Relaxed crystal structures

Ni2TiSn (Fm-3m), relaxed in PBEsol:
{"group": "Fm-3m", "cell": {"a": 6.039}, "sites": [["Ni", "8c", 0.25, 0.25, 0.25], ["Ti", "4a", 0, 0, 0], ["Sn", "4b", 0.5, 0.5, 0.5]]}

Pr2NiZn (P21/m), relaxed in r2SCAN:
{"group": "P2_1/m", "cell": {"a": 6.069, "b": 4.534, "c": 7.664, "beta": 112.87}, "sites": [["Pr", "2e", 0.2137, 0.25, 0.4309], ["Pr", "2e", 0.2415, 0.25, 0.9194], ["Ni", "2e", 0.5885, 0.25, 0.2812], ["Zn", "2e", 0.657, 0.25, 0.7866]]}

Pr2NiZn (Amm2), relaxed in r2SCAN:
{"group": "Amm2", "cell": {"a": 4.498, "b": 3.903, "c": 11.167}, "sites": [["Pr", "2a", 0, 0, 0.13], ["Ni", "2a", 0, 0, 0.4427], ["Pr", "2b", 0.5, 0, 0.856], ["Zn", "2b", 0.5, 0, 0.562]]}

Ni2VAl (Fm-3m), relaxed in PBEsol:
{"group": "Fm-3m", "cell": {"a": 5.732}, "sites": [["Ni", "8c", 0.25, 0.25, 0.25], ["V", "4a", 0, 0, 0], ["Al", "4b", 0.5, 0.5, 0.5]]}
